Relaxed structures from a DFT study of O on N's site in a stack of amorphous Al2O3 between TiN(001) electrodes with 5.2 more O per nm²

They can include metastable forms and reference structures, such as a clean host or a free molecule. Learned potentials proposed many of the starting structures, and made any amorphous part.

A periodic cell (Al68N64O115Ti65), relaxed in r2SCAN:
312
Lattice="10.79 0 0 0 10.79 0 0.1492 -0.0123 27.499" pbc="T T T"
Ti 8.825 4.156 0.005
N 0.964 0.534 0.132
N 5.147 1.315 0.147
N 9.303 2.176 0.128
N 2.666 2.976 0.142
N 6.798 3.818 0.136
N 0.163 4.603 0.101
Ti 2.305 5.004 0.068
N 4.321 5.46 0.094
N 8.481 6.35 0.111
Ti 10.575 6.848 0.081
Ti 8.05 8.48 0.062
N 7.621 10.46 0.14
N 5.932 7.954 0.19
N 10.109 8.84 0.178
N 3.488 9.61 0.202
N 1.834 7.154 0.251
N 8.87 4.231 2.134
N 9.701 0.101 2.197
Ti 0.961 0.529 2.224
N 3.069 0.912 2.21
Ti 5.156 1.329 2.205
N 7.212 1.746 2.189
Ti 9.28 2.144 2.211
N 0.581 2.575 2.184
Ti 2.697 2.978 2.222
N 4.728 3.397 2.226
Ti 6.76 3.776 2.212
Ti 0.182 4.616 2.197
N 2.245 5.058 2.186
Ti 4.311 5.471 2.242
N 6.382 5.894 2.163
Ti 8.463 6.305 2.199
N 10.548 6.733 2.189
Ti 1.856 7.153 2.185
N 3.89 7.549 2.236
Ti 5.919 7.99 2.219
N 8.038 8.398 2.177
N 1.409 9.226 2.223
Ti 3.474 9.627 2.239
N 5.554 10.05 2.207
Ti 7.634 10.504 2.229
Ti 10.14 8.846 2.262
Ti 9.717 0.081 4.332
N 0.989 0.511 4.33
Ti 3.065 0.934 4.35
N 5.145 1.331 4.327
Ti 7.222 1.745 4.343
N 9.291 2.157 4.321
Ti 0.577 2.55 4.349
N 2.654 2.979 4.33
N 6.805 3.818 4.325
Ti 8.882 4.248 4.314
N 0.166 4.658 4.32
Ti 2.241 4.978 4.31
N 4.308 5.481 4.347
Ti 6.412 5.891 4.32
N 8.45 6.312 4.319
Ti 10.443 6.723 4.291
N 5.98 7.97 4.33
Ti 8.019 8.386 4.31
Ti 1.399 9.31 4.338
N 3.474 9.624 4.339
Ti 5.541 10.038 4.348
N 7.629 10.464 4.334
Ti 4.728 3.411 4.366
O 1.822 7.141 4.35
Ti 3.984 7.56 4.375
N 10.124 8.802 4.351
Ti 0.969 0.479 6.44
Ti 5.168 1.301 6.431
Ti 9.288 2.146 6.436
Ti 2.659 2.997 6.434
Ti 0.163 4.687 6.421
Ti 8.488 6.334 6.431
N 10.534 6.732 6.437
Ti 5.99 7.995 6.429
Ti 3.468 9.608 6.43
Ti 7.663 10.462 6.438
N 9.71 0.082 6.465
N 3.066 0.91 6.486
N 7.225 1.736 6.482
N 0.579 2.585 6.487
N 4.725 3.4 6.495
Ti 6.8 3.805 6.451
N 8.883 4.241 6.478
N 2.225 5.074 6.476
Ti 4.291 5.498 6.464
N 6.394 5.899 6.476
N 3.886 7.556 6.502
N 8.051 8.39 6.479
Ti 10.117 8.795 6.467
N 1.399 9.203 6.472
N 5.564 10.041 6.479
Ti 1.776 7.142 6.557
N 1.025 0.498 8.496
N 5.136 1.32 8.492
N 9.311 2.163 8.481
N 2.648 2.979 8.511
N 6.816 3.808 8.498
N 4.319 5.489 8.528
N 8.452 6.341 8.509
N 1.779 7.124 8.473
N 5.995 7.971 8.518
N 10.093 8.802 8.541
N 3.486 9.622 8.504
N 7.645 10.461 8.544
N 0.14 4.679 8.566
Ti 3.064 0.887 8.697
Ti 7.241 1.689 8.687
Ti 0.597 2.559 8.69
Ti 4.683 3.341 8.655
Ti 8.911 4.226 8.656
Ti 6.462 5.938 8.69
Ti 3.954 7.594 8.67
Ti 2.165 5.06 8.766
Ti 1.41 9.216 8.818
Ti 5.541 10.043 8.754
Ti 9.765 0.097 8.892
Ti 8 8.445 8.88
Ti 10.416 6.77 8.999
O 7.179 1.936 10.476
O 4.852 3.605 10.507
O 8.649 4.134 10.549
O 2.497 5.175 10.525
O 6.293 5.593 10.499
O 3.919 7.311 10.538
O 1.57 8.978 10.517
O 5.504 9.951 10.549
O 10.011 0.172 10.569
O 3.116 0.924 10.61
O 0.577 2.626 10.597
O 10.113 6.899 10.714
Al 6.77 3.781 10.842
Al 4.412 5.526 10.769
O 7.878 8.525 10.797
Al 10.005 3.458 11.502
Al 1.977 1.908 11.639
Al 2.641 8.096 11.579
Al 4.369 0.153 11.755
Al 9.231 7.967 11.849
Al 6.83 9.639 11.945
Al 7.331 1.478 12.248
O 2.678 3.383 12.256
Al 1.91 4.997 12.304
Al 10.095 0.078 12.402
O 9.093 2.253 12.443
O 3.588 9.387 12.36
O 8.262 10.666 12.372
O 5.979 0.33 12.531
O 6.387 3.108 12.512
O 0.16 4.558 12.472
O 4.475 5.245 12.513
O 10.429 9.089 12.533
O 1.976 6.794 12.551
O 1.032 0.887 12.697
Al 4.497 3.326 12.706
O 4.013 1.493 12.948
O 6.043 8.569 13.226
O 8.607 7.772 13.522
Al 4.391 8.767 13.811
Al 9.294 2.461 14.2
Al 10.414 8.34 14.166
O 10.029 0.551 14.252
O 8.948 4.25 14.315
O 1.921 4.954 14.31
Al 4.825 5.644 14.279
Al 10.776 4.649 14.358
O 10.703 6.549 14.447
Al 1.952 6.86 14.442
O 3.831 7.183 14.389
O 1.466 8.63 14.412
Al 0.973 1.265 14.494
O 4.421 3.873 14.504
O 6.55 6.119 14.506
Al 7.113 7.959 14.525
O 0.173 2.841 14.61
Al 4.032 1.059 14.677
O 2.577 2.009 14.913
O 3.839 10.07 14.922
O 7.991 1.604 15.02
Al 2.81 3.701 15.255
Al 7.817 5.148 15.274
O 7.404 9.707 15.312
Al 8.848 10.702 15.409
Al 2.265 9.542 15.65
O 9.87 9.083 15.69
O 1.331 0.187 15.901
O 5.204 1.49 15.928
Al 6.749 2.282 15.984
O 1.525 6.84 16.214
O 6.081 7.965 16.191
O 6.959 3.983 16.272
O 8.679 6.342 16.311
Al 10.537 6.459 16.28
O 10.7 4.72 16.361
O 4.36 5.545 16.507
O 2.351 3.706 17.008
Al 6.897 9.359 16.974
Al 5.451 6.68 17.17
O 2.787 8.823 17.202
O 8.893 0.113 17.252
Al 0.614 3.64 17.51
Al 9.797 9.248 17.476
Al 1.318 0.699 17.648
O 10.806 1.971 17.565
O 6.958 1.907 17.739
O 3.279 0.874 17.817
Al 5.087 1.432 17.821
Al 1.719 7.435 17.822
Al 3.605 4.693 17.881
O 10.518 7.473 17.852
Al 8.273 6.74 17.998
O 8.142 8.516 17.952
O 0.552 9.895 18.036
O 5.659 10.2 17.994
Al 6.859 3.847 18.146
O 6.732 5.865 18.139
O 4.861 3.34 18.172
Al 4.132 9.247 18.211
Al 9.004 1.681 18.27
O 8.718 3.537 18.37
O 2.354 5.896 18.496
O 4.715 7.59 18.502
O 0.375 3.969 19.321
O 9.18 6.162 19.467
O 1.467 0.724 19.555
Al 3.198 1.023 19.614
O 1.435 7.864 19.632
O 5.024 1.269 19.746
Al 9.449 4.407 19.693
O 4.319 5.272 19.792
Al 0.938 9.794 19.788
O 3.726 9.903 19.815
O 6.617 3.789 19.904
Al 10.443 7.427 19.888
O 9.2 1.238 20.037
Al 4.849 3.363 20.137
Al 5.274 6.889 20.1
O 9.99 9.209 20.085
O 3.06 2.774 20.183
Al 2.758 6.284 20.177
Al 5.643 10.309 20.24
O 6.203 8.522 20.376
Al 1.524 3.48 20.621
Al 8.827 10.341 21.005
O 3.75 7.467 21.093
O 7.097 0.163 21.179
O 1.858 5.144 21.206
O 8.912 3.9 21.323
O 6.541 6.202 21.273
O 1.663 9.784 21.426
Al 6.9 4.388 21.532
Al 9.638 2.122 21.643
O 10.638 6.858 21.635
Al 3.385 9.172 21.612
Al 6.965 7.855 21.811
O 0.558 2.674 21.853
O 5.338 3.459 21.924
O 4.89 10.102 21.932
O 8.481 8.703 22.035
O 9.889 0.33 22.25
Al 0.929 5.766 22.532
Al 6.029 0.407 22.68
Al 0.66 10.454 22.733
Al 9.744 7.799 22.86
O 7.284 4.632 23.28
O 4.716 1.377 23.438
O 9.032 2.449 23.394
O 1.631 0.922 23.524
Al 4.499 3.324 23.535
O 2.755 3.527 23.465
O 6.409 7.741 23.511
O 0.223 8.875 23.491
O 3.035 9.433 23.476
Al 1.241 2.714 23.615
Al 9.01 4.32 23.625
O 0.136 4.573 23.608
O 2 6.72 23.569
O 9.01 6.451 23.717
O 4.685 5.285 23.794
O 7.329 10.635 23.798
Al 3.3 0.375 23.986
Al 6.281 5.953 23.966
Al 1.82 8.37 24.209
Al 8.53 1.075 24.431
Al 3.237 5.85 24.553
Al 6.95 9.053 24.628
O 0.686 2.872 25.435
O 4.873 3.314 25.402
O 9.713 0.25 25.456
O 9.194 4.524 25.517
Al 0.332 4.758 25.497
Al 8.745 6.474 25.502
O 3.785 7.281 25.509
O 7.448 1.816 25.604
O 6.904 6.016 25.617
O 8.224 8.292 25.615
O 5.669 9.714 25.612
O 3.25 0.754 25.672
O 2.134 5.09 25.695
O 10.626 6.554 25.748
O 1.576 9.074 25.75
Ti 4.89 3.361 27.109
Ti 9.853 0.093 27.211
Ti 4.007 7.534 27.246
Ti 7.332 1.717 27.326
Ti 0.741 2.506 27.265
Ti 5.646 9.997 27.347
Ti 3.235 0.907 27.38
Ti 6.483 5.895 27.468
Ti 1.559 9.265 27.458
